Relaxed surfaces of Cu2ZnGeTe4 (I-42m)

Miller indices refer to the conventional cell with roughly a = 6.1 Å, c = 12.1 Å. A slab's termination, or an adsorbate's site, needn't be the most stable one. Unless it was free, the lattice is the bulk crystal's, which may come from another functional.

A (001) slab with O added as an adsorbate (4 Cu, 2 Ge, 1 O, 8 Te and 2 Zn atoms), relaxed in RPBE with the first 11 atoms held:
17
Lattice="6.1822 0 0 0 6.1822 0 0 0 26.4933" pbc="T T F"
Cu 0 3.091 7.029
Te 1.761 1.426 7.297
Te 4.422 4.756 7.297
Zn 0 0 8.879
Ge 3.091 3.091 8.965
Te 4.654 1.565 10.57
Te 1.529 4.617 10.57
Cu 3.091 0 11.951
Cu 0 3.091 12.042
Te 1.562 1.526 13.423
Te 4.62 4.656 13.423
Ge 6.116 0.027 14.983
Zn 3.265 2.988 15.156
O 0.436 4.744 15.931
Te 5.05 1.692 16.748
Cu 3.403 6.106 17.135
Te 1.919 4.177 17.179

A (001) slab with O added as an adsorbate (4 Cu, 2 Ge, 1 O, 8 Te and 2 Zn atoms), relaxed in RPBE with the first 11 atoms held:
17
Lattice="6.1822 0 0 0 6.1822 0 0 0 26.4933" pbc="T T F"
Cu 0 3.091 7.029
Te 1.761 1.426 7.297
Te 4.422 4.756 7.297
Zn 0 0 8.879
Ge 3.091 3.091 8.965
Te 4.654 1.565 10.57
Te 1.529 4.617 10.57
Cu 3.091 0 11.951
Cu 0 3.091 12.042
Te 1.562 1.526 13.423
Te 4.62 4.656 13.423
O 3.374 4.372 14.93
Ge 6.18 6.138 15.085
Zn 2.64 2.672 15.635
Cu 3.025 5.636 16.522
Te 4.613 1.293 16.848
Te 0.904 4.384 16.952

A (001) slab with O added as an adsorbate (4 Cu, 2 Ge, 1 O, 8 Te and 2 Zn atoms), relaxed in RPBE with the first 11 atoms held:
17
Lattice="6.1822 0 0 0 6.1822 0 0 0 26.4933" pbc="T T F"
Cu 0 3.091 7.029
Te 1.761 1.426 7.297
Te 4.422 4.756 7.297
Zn 0 0 8.879
Ge 3.091 3.091 8.965
Te 4.654 1.565 10.57
Te 1.529 4.617 10.57
Cu 3.091 0 11.951
Cu 0 3.091 12.042
Te 1.562 1.526 13.423
Te 4.62 4.656 13.423
Ge 0.032 6.145 15.018
Zn 3.104 3.075 15.1
Te 4.937 1.703 16.611
Te 1.191 4.304 16.76
Cu 3.377 0.17 17.582
O 2.089 5.224 18.221

A (001) slab with CO added as an adsorbate (1 C, 4 Cu, 2 Ge, 1 O, 8 Te and 2 Zn atoms), relaxed in RPBE with the first 11 atoms held:
18
Lattice="6.1822 0 0 0 6.1822 0 0 0 26.4933" pbc="T T F"
Cu 0 3.091 7.029
Te 1.761 1.426 7.297
Te 4.422 4.756 7.297
Zn 0 0 8.879
Ge 3.091 3.091 8.965
Te 4.654 1.565 10.57
Te 1.529 4.617 10.57
Cu 3.091 0 11.951
Cu 0 3.091 12.042
Te 1.562 1.526 13.423
Te 4.62 4.656 13.423
Ge 0.007 0.005 15.009
Zn 3.086 3.073 15.1
Te 4.748 1.567 16.659
Te 1.385 4.579 16.667
Cu 3.381 5.808 17.67
C 3.967 5.201 19.323
O 4.294 4.875 20.376

A (001) slab (4 Cu, 2 Ge, 8 Te and 2 Zn atoms), relaxed in RPBE with the first 11 atoms held:
16
Lattice="6.1822 0 0 0 6.1822 0 0 0 26.4933" pbc="T T F"
Cu 0 3.091 7.029
Te 1.761 1.426 7.297
Te 4.422 4.756 7.297
Zn 0 0 8.879
Ge 3.091 3.091 8.965
Te 4.654 1.565 10.57
Te 1.529 4.617 10.57
Cu 3.091 0 11.951
Cu 0 3.091 12.042
Te 1.562 1.526 13.423
Te 4.62 4.656 13.423
Ge 0.012 6.169 15.018
Zn 3.112 3.077 15.121
Te 4.875 1.65 16.697
Te 1.349 4.515 16.693
Cu 3.111 6.176 16.963

A (001) slab with N added as an adsorbate (4 Cu, 2 Ge, 1 N, 8 Te and 2 Zn atoms, net moment 0.5 μB), relaxed in RPBE with the first 11 atoms held:
17
Lattice="6.1822 0 0 0 6.1822 0 0 0 26.4933" pbc="T T F"
Cu 0 3.091 7.029
Te 1.761 1.426 7.297
Te 4.422 4.756 7.297
Zn 0 0 8.879
Ge 3.091 3.091 8.965
Te 4.654 1.565 10.57
Te 1.529 4.617 10.57
Cu 3.091 0 11.951
Cu 0 3.091 12.042
Te 1.562 1.526 13.423
Te 4.62 4.656 13.423
Zn 3.102 3.083 15.131
N 5.068 5.548 15.175
Ge 0.362 0.415 15.559
Cu 3.793 6.142 16.51
Te 5.011 2.121 16.973
Te 1.778 4.776 16.954

A (001) slab with N added as an adsorbate (4 Cu, 2 Ge, 1 N, 8 Te and 2 Zn atoms, net moment 0.9 μB), relaxed in RPBE with the first 11 atoms held:
17
Lattice="6.1822 0 0 0 6.1822 0 0 0 26.4933" pbc="T T F"
Cu 0 3.091 7.029
Te 1.761 1.426 7.297
Te 4.422 4.756 7.297
Zn 0 0 8.879
Ge 3.091 3.091 8.965
Te 4.654 1.565 10.57
Te 1.529 4.617 10.57
Cu 3.091 0 11.951
Cu 0 3.091 12.042
Te 1.562 1.526 13.423
Te 4.62 4.656 13.423
Ge 6.113 0.041 15.024
Zn 3.095 3.026 15.126
Te 4.778 1.567 16.719
N 2.615 4 16.765
Cu 3.544 5.615 16.92
Te 0.892 4.927 17.182

A (001) slab with N added as an adsorbate (4 Cu, 2 Ge, 1 N, 8 Te and 2 Zn atoms, net moment 0.6 μB), relaxed in RPBE with the first 11 atoms held:
17
Lattice="6.1822 0 0 0 6.1822 0 0 0 26.4933" pbc="T T F"
Cu 0 3.091 7.029
Te 1.761 1.426 7.297
Te 4.422 4.756 7.297
Zn 0 0 8.879
Ge 3.091 3.091 8.965
Te 4.654 1.565 10.57
Te 1.529 4.617 10.57
Cu 3.091 0 11.951
Cu 0 3.091 12.042
Te 1.562 1.526 13.423
Te 4.62 4.656 13.423
Ge 6.123 0.063 15.085
Zn 3.165 2.985 15.071
N 0.216 5.058 16.516
Te 4.679 1.549 16.754
Cu 4.383 5.091 16.932
Te 1.905 4.101 17.22

A (001) slab with N added as an adsorbate (4 Cu, 2 Ge, 1 N, 8 Te and 2 Zn atoms, net moment 1 μB), relaxed in RPBE with the first 11 atoms held:
17
Lattice="6.1822 0 0 0 6.1822 0 0 0 26.4933" pbc="T T F"
Cu 0 3.091 7.029
Te 1.761 1.426 7.297
Te 4.422 4.756 7.297
Zn 0 0 8.879
Ge 3.091 3.091 8.965
Te 4.654 1.565 10.57
Te 1.529 4.617 10.57
Cu 3.091 0 11.951
Cu 0 3.091 12.042
Te 1.562 1.526 13.423
Te 4.62 4.656 13.423
Zn 2.959 3.238 15.011
Ge 6.064 0.101 15.065
Te 1.208 4.504 16.634
Te 4.802 1.997 16.821
Cu 2.628 6.169 17.725
N 3.496 1.485 18.191

A (001) slab with N added as an adsorbate (4 Cu, 2 Ge, 1 N, 8 Te and 2 Zn atoms), relaxed in RPBE with the first 11 atoms held:
17
Lattice="6.1822 0 0 0 6.1822 0 0 0 26.4933" pbc="T T F"
Cu 0 3.091 7.029
Te 1.761 1.426 7.297
Te 4.422 4.756 7.297
Zn 0 0 8.879
Ge 3.091 3.091 8.965
Te 4.654 1.565 10.57
Te 1.529 4.617 10.57
Cu 3.091 0 11.951
Cu 0 3.091 12.042
Te 1.562 1.526 13.423
Te 4.62 4.656 13.423
Ge 0.403 5.766 14.957
N 2.413 2.209 15.2
Zn 4.36 2.599 15.19
Cu 3.654 5.253 16.127
Te 1.687 3.706 16.432
Te 5.277 0.845 16.968

A (323) slab (14 Cu, 7 Ge, 28 Te and 7 Zn atoms), relaxed in r2SCAN+rVV10 with the first 21 atoms held:
56
Lattice="11.1952 0 0 -4.7379 12.4699 0 0 0 24.8406" pbc="T T F"
Zn 1.643 10.641 10.581
Te 0.871 8.113 10.805
Cu -2.35 11.971 10.964
Te -3.206 9.585 11.111
Ge 9.59 0.831 11.347
Te 4.097 10.787 11.576
Cu 5.598 2.161 11.731
Te -0.005 12.249 11.898
Zn 1.605 3.491 12.114
Te 0.833 0.963 12.339
Cu 8.807 4.821 12.498
Te 7.951 2.435 12.644
Ge 4.814 6.151 12.881
Te 4.059 3.638 13.11
Cu 0.821 7.481 13.264
Te -0.043 5.1 13.431
Zn -3.171 8.812 13.648
Te 7.252 6.284 13.873
Cu 4.031 10.142 14.031
Te 3.175 7.755 14.178
Ge 0.038 11.472 14.415
Te -2.171 8.857 7.306
Te 6.233 9.647 7.53
Ge 3.25 2.789 7.788
Cu -0.708 10.787 7.813
Te 1.762 10.934 7.979
Zn -4.587 12.077 8.23
Te 2.607 0.268 8.511
Cu 7.051 0.815 8.49
Te 9.512 1.393 8.738
Te 5.589 2.709 9.207
Cu -0.746 3.669 9.163
Te 1.66 4.113 9.537
Zn 6.376 5.1 9.63
Ge -1.608 8.031 9.787
Cu 2.432 6.418 9.934
Te 8.907 5.45 9.991
Cu 5.705 9.479 10.035
Te 4.809 7.025 10.346
Te -0.719 8.93 14.642
Cu 0.829 0.298 14.839
Te 6.374 10.315 15.034
Zn 7.904 1.655 15.224
Te 2.427 11.551 15.476
Cu 3.982 2.96 15.587
Te 3.187 0.533 15.787
Ge -0.078 4.163 15.904
Te 10.394 1.689 16.226
Cu 7.161 5.701 16.385
Zn 3.531 6.377 16.352
Te 6.334 3.245 16.546
Cu -1.855 7.755 16.544
Ge 7.224 8.662 16.984
Te 2.286 4.256 17.067
Te -1.675 5.497 17.479
Te 5.481 6.996 17.917

A (215) slab (12 Cu, 6 Ge, 24 Te and 6 Zn atoms), relaxed in r2SCAN+rVV10 with the first 19 atoms held:
48
Lattice="11.1952 0 0 -3.1713 10.7366 0 0 0 25.095" pbc="T T F"
Te 8.02 6.543 10.535
Ge 1.567 2.176 10.692
Te -0.871 3.165 10.84
Cu 0.783 9.454 11.138
Te -1.562 10.384 11.43
Zn 3.171 5.997 11.583
Te 0.717 6.99 11.745
Cu 5.559 2.539 12.028
Te 3.206 3.448 12.316
Ge 4.776 9.817 12.474
Te 5.51 0.07 12.621
Cu 7.164 6.359 12.919
Te 4.819 7.288 13.212
Zn 9.552 2.901 13.364
Te 7.098 3.894 13.526
Cu -2.426 10.18 13.809
Te 9.587 0.352 14.098
Ge -0.038 6.722 14.255
Te 8.719 7.711 14.403
Te -0.158 5.749 7.562
Te 2.086 2.248 8.141
Cu 2.048 4.768 8.209
Ge 6.544 5.358 8.499
Ge -0.793 8.068 8.508
Te 1.53 9.539 8.597
Zn 4.437 1.371 8.745
Te 3.982 6.083 9.084
Cu 3.737 8.529 9.064
Te 6.381 2.835 9.587
Cu 8.587 1.746 9.837
Te 5.552 10.022 9.84
Zn 7.958 9.036 10.008
Cu -0.777 5.726 10.056
Cu 2.371 3.121 14.699
Te 0.053 4.196 14.946
Zn 2.092 10.228 15.168
Te 1.902 0.817 15.642
Cu 4.014 7.063 15.669
Ge 6.258 3.478 16.002
Te 1.541 7.854 16.014
Te 3.898 4.536 16.207
Cu 8.782 0.123 16.513
Zn 7.406 6.994 16.569
Cu 9.835 3.311 16.838
Te 6.39 1.01 16.918
Te 5.44 8.393 17.34
Te -0.279 1.175 17.488
Te 7.879 4.659 17.665

A (111) slab (12 Cu, 6 Ge, 24 Te and 6 Zn atoms), relaxed in r2SCAN+rVV10 with the first 20 atoms held:
48
Lattice="8.4772 0 0 -4.2386 12.6483 0 0 0 25.7717" pbc="T T F"
Te 2.108 0.069 10.655
Te 6.369 0.069 10.655
Cu -2.119 7.711 11.124
Cu 2.119 7.711 11.124
Te 0 9.025 11.603
Te 4.239 9.032 11.582
Zn 0 4.194 12.122
Ge 4.239 4.194 12.122
Te 2.13 5.682 12.651
Te 6.347 5.682 12.651
Cu 2.119 0.676 13.12
Cu 6.358 0.676 13.12
Te 0 1.991 13.6
Te 4.239 1.998 13.579
Ge 0 9.808 14.119
Zn 4.239 9.808 14.119
Te -2.108 11.296 14.648
Te 2.108 11.296 14.648
Cu 2.119 6.29 15.117
Cu 6.358 6.29 15.117
Te 0 10.835 7.43
Ge 0 5.568 7.599
Te 4.239 10.725 7.563
Cu -2.062 9.5 7.766
Cu 2.062 9.5 7.766
Te -1.996 7.149 8.608
Te 1.996 7.149 8.608
Zn 4.239 5.937 8.706
Te 4.239 3.472 9.534
Te 0 3.651 9.521
Cu 2.049 2.298 9.619
Cu 6.428 2.298 9.619
Zn 0 11.186 9.973
Ge 4.239 11.236 10.086
Te 0 7.621 15.576
Te 4.239 7.639 15.607
Ge 0 2.833 16.109
Zn 4.239 2.768 16.164
Te 2.093 4.282 16.728
Te 6.385 4.282 16.728
Cu -2.098 12.08 17.076
Cu 2.098 12.08 17.076
Te 0 0.719 17.634
Zn 0 9.152 17.698
Te 4.239 0.681 17.761
Ge 4.239 8.541 18.096
Te -2.192 10.076 18.722
Te 2.192 10.076 18.722

A (321) slab (14 Cu, 7 Ge, 28 Te and 7 Zn atoms), relaxed in r2SCAN+rVV10 with the first 24 atoms held:
56
Lattice="7.3123 0 0 2.3399 17.7819 0 0 0 27.2284" pbc="T T F"
Te 3.568 1.962 11.225
Cu 1.199 2.849 11.454
Te 7.319 12.621 11.67
Zn 4.797 13.417 11.866
Te 1.111 5.311 12.07
Cu 6.055 6.203 12.277
Te 4.85 15.993 12.498
Ge 2.34 16.772 12.689
Te 5.966 8.671 12.871
Cu 3.598 9.558 13.101
Te 7.378 1.548 13.317
Zn 4.855 2.344 13.512
Te 3.509 12.02 13.716
Cu 8.453 12.912 13.924
Te 4.908 4.92 14.144
Ge 2.398 5.698 14.335
Te 8.364 15.379 14.518
Cu 5.996 16.266 14.747
Te 2.464 8.256 14.963
Zn 7.254 9.053 15.159
Te 3.568 0.947 15.363
Cu 1.199 1.839 15.57
Te 7.307 11.628 15.791
Ge 4.797 12.407 15.982
Te 3.157 3.778 7.337
Te 1.722 6.705 7.641
Cu 0.931 4.566 8.431
Cu 6.824 6.911 8.733
Te 6.296 9.476 8.671
Te 7.11 2.519 9.166
Ge 4.719 3.495 9.429
Cu 4.164 10.523 9.484
Te 3.796 12.98 9.498
Te 4.926 6.003 10.088
Zn 2.369 6.755 10.21
Te 8.601 16.397 10.347
Cu 9.011 13.921 10.378
Te 2.477 9.284 10.876
Ge 7.271 10.044 11.017
Cu 6.42 17.31 11.087
Te 1.138 4.311 16.191
Zn 2.776 16.149 16.324
Cu 5.967 5.037 16.46
Te 5.021 14.915 16.735
Te 6.109 7.582 16.986
Cu 3.639 8.589 17.245
Te 0.126 0.593 17.539
Ge 4.783 1.054 17.781
Te 3.423 11.173 17.886
Zn 3.014 4.959 17.952
Cu 8.168 10.842 17.991
Te 5.145 3.645 18.422
Zn 5.418 9.683 18.607
Te 2.741 7.182 19.197
Ge 7.397 7.307 19.504
Te 7.351 9.977 20.181

A (321) slab (22 Cu, 11 Ge, 44 Te and 11 Zn atoms), relaxed in r2SCAN+rVV10 with the first 24 atoms held:
88
Lattice="7.3123 0 0 2.3399 17.7819 0 0 0 33.8147" pbc="T T F"
Te 8.364 15.379 14.518
Cu 5.996 16.266 14.747
Te 2.464 8.256 14.963
Zn 7.254 9.053 15.159
Te 3.568 0.947 15.363
Cu 1.199 1.839 15.57
Te 7.307 11.628 15.791
Ge 4.797 12.407 15.982
Te 1.111 4.306 16.165
Cu 6.055 5.193 16.394
Te 4.863 14.965 16.61
Zn 2.34 15.761 16.805
Te 5.966 7.655 17.009
Cu 3.598 8.547 17.217
Te 7.365 0.555 17.437
Ge 4.855 1.334 17.629
Te 3.509 11.015 17.811
Cu 8.453 11.902 18.04
Te 4.921 3.892 18.256
Zn 2.398 4.688 18.452
Te 8.364 14.364 18.656
Cu 5.996 15.256 18.864
Te 2.451 7.264 19.084
Ge 7.254 8.042 19.275
Te 2.998 3.863 7.387
Te 1.696 6.672 7.73
Cu 0.742 4.57 8.483
Te 6.298 9.465 8.727
Cu 6.777 6.905 8.805
Te 6.866 2.491 9.035
Te 3.719 13.02 9.313
Ge 4.539 3.531 9.497
Cu 4.155 10.573 9.466
Te 4.913 6.008 10.203
Zn 2.392 6.808 10.282
Cu 8.968 13.939 10.324
Te 8.506 16.418 10.355
Te 2.517 9.326 10.913
Ge 7.308 10.061 11.042
Cu 6.337 17.373 11.128
Te 3.283 1.985 11.217
Cu 0.831 2.838 11.246
Te 7.29 12.634 11.634
Zn 4.692 13.377 11.653
Te 1.1 5.296 12.037
Cu 6.099 6.239 12.412
Te 4.823 15.939 12.497
Ge 2.311 16.776 12.653
Te 5.999 8.709 12.921
Cu 3.636 9.598 13.163
Te 7.283 1.559 13.309
Zn 4.742 2.325 13.426
Te 3.522 12.064 13.706
Cu 8.431 12.906 13.893
Te 4.891 4.881 14.171
Ge 2.388 5.69 14.315
Te 5.925 17.724 19.453
Cu 1.212 0.819 19.691
Te 7.351 10.595 19.932
Zn 4.813 11.374 20.092
Te 1.078 3.297 20.258
Cu 6.042 4.211 20.531
Te 4.876 13.942 20.735
Ge 2.359 14.737 20.918
Te 5.946 6.686 21.115
Cu 3.513 7.539 21.409
Te 2.481 17.301 21.586
Zn 4.918 0.299 21.717
Te 3.601 10.023 21.958
Cu 8.503 10.825 22.215
Te 4.824 2.892 22.377
Ge 2.291 3.718 22.541
Te 8.416 13.333 22.77
Zn 7.663 7.474 22.932
Cu 5.953 14.083 23.044
Te 2.563 6.19 23.362
Te 6.079 16.639 23.557
Cu 3.637 17.627 23.872
Te 7.397 9.657 24.2
Te 0.965 2.42 24.432
Ge 4.726 10.115 24.43
Cu 5.678 2.128 24.583
Zn 2.949 14.015 24.554
Te 5.097 12.723 25.015
Zn 3.08 1.041 25.121
Te 2.675 16.235 25.805
Ge 7.328 16.369 26.091
Te 4.939 1.257 26.794

A (113) slab (16 Cu, 8 Ge, 32 Te and 8 Zn atoms), relaxed in r2SCAN+rVV10 with the first 24 atoms held:
64
Lattice="8.4772 0 0 4.2386 17.4271 0 0 0 25.5576" pbc="T T F"
Cu 2.119 4.565 10.753
Cu 6.358 4.565 10.753
Te 2.13 2.062 11.182
Te 6.347 2.062 11.182
Ge 4.239 8.149 11.478
Zn 8.477 8.149 11.478
Te 4.239 5.53 11.766
Te 8.477 5.514 11.781
Cu 6.358 11.733 12.202
Cu 10.596 11.733 12.202
Te 6.347 9.23 12.631
Te 10.608 9.23 12.631
Ge 4.239 15.316 12.927
Zn 8.477 15.316 12.927
Te 4.239 12.697 13.215
Te 8.477 12.681 13.231
Cu 2.119 1.473 13.651
Cu 6.358 1.473 13.651
Te 6.347 16.397 14.08
Te 10.608 16.397 14.08
Zn 4.239 5.056 14.376
Ge 8.477 5.056 14.376
Te 4.239 2.421 14.68
Te 8.477 2.437 14.665
Ge 8.477 3.865 6.649
Te 8.477 1.322 7.331
Te 4.239 1.24 7.447
Zn 4.239 3.76 7.802
Ge 8.477 11.287 8.048
Te 2.012 4.978 8.205
Te 6.465 4.978 8.205
Cu 2.06 7.429 8.419
Cu 6.417 7.429 8.419
Te 4.239 8.557 8.816
Te 8.477 8.708 8.896
Zn 4.239 11.124 9.178
Te 6.479 12.245 9.664
Te 10.475 12.245 9.664
Cu 6.321 14.703 9.836
Cu 10.634 14.703 9.836
Zn 8.477 1.156 9.871
Ge 4.239 0.989 9.991
Te 8.477 15.803 10.319
Te 4.239 15.922 10.34
Cu 2.17 8.875 15.163
Cu 6.307 8.875 15.163
Te 2.11 6.27 15.462
Te 6.367 6.27 15.462
Zn 4.239 12.16 15.848
Ge 8.477 12.23 15.838
Te 8.477 9.666 16.229
Te 4.239 9.615 16.403
Cu 6.347 15.681 16.523
Cu 10.608 15.681 16.523
Te 6.387 13.187 17.069
Te 10.567 13.187 17.069
Ge 4.239 1.728 17.252
Zn 8.477 1.743 17.266
Cu 2.119 4.653 17.255
Cu 6.359 4.653 17.255
Te 4.239 16.601 17.551
Te 8.477 16.587 17.57
Te 2.166 2.659 18.601
Te 6.312 2.659 18.601

A (215) slab (12 Cu, 6 Ge, 24 Te and 6 Zn atoms), relaxed in r2SCAN+rVV10 with the first 19 atoms held:
48
Lattice="11.1952 0 0 -3.1713 10.7366 0 0 0 24.7946" pbc="T T F"
Te 4.857 8.933 10.54
Zn 9.59 4.546 10.692
Te 7.136 5.539 10.854
Cu 0.783 1.088 11.138
Te 9.625 1.997 11.426
Ge 0 8.367 11.583
Te -2.437 9.356 11.731
Cu 2.388 4.909 12.028
Te 0.043 5.838 12.321
Zn 4.776 1.451 12.474
Te 2.322 2.444 12.635
Cu 3.993 8.729 12.919
Te 1.639 9.638 13.207
Ge 6.381 5.271 13.364
Te 3.943 6.261 13.512
Cu 8.769 1.813 13.809
Te 6.424 2.742 14.102
Zn 7.986 9.092 14.255
Te 5.531 10.085 14.417
Te 8.602 0.916 7.301
Ge 1.473 3.886 7.543
Te 7.766 7.983 7.586
Zn 7.675 10.497 7.842
Te -1.043 4.583 8.142
Cu -1.222 7.07 8.217
Te 1.521 1.371 8.678
Cu 3.715 0.286 8.972
Te 0.649 8.544 8.988
Te 3.056 4.986 9.535
Zn 2.98 7.533 9.467
Ge 7.985 0.746 9.744
Te 5.517 1.67 9.94
Cu 5.352 4.135 9.888
Cu 7.265 8.03 10.077
Cu -0.668 5.529 14.752
Te 8.108 6.502 14.935
Ge 1.488 2.147 15.14
Te -0.907 3.098 15.4
Cu 0.579 9.314 15.533
Cu 4.981 2.223 16.048
Zn 2.9 5.98 15.954
Te -1.69 10.39 16
Te 0.562 6.959 16.427
Cu 6.351 6.747 16.578
Te 2.967 3.462 16.843
Ge 4.527 9.82 16.869
Te 2.122 10.701 17.065
Te 4.374 7.39 17.788
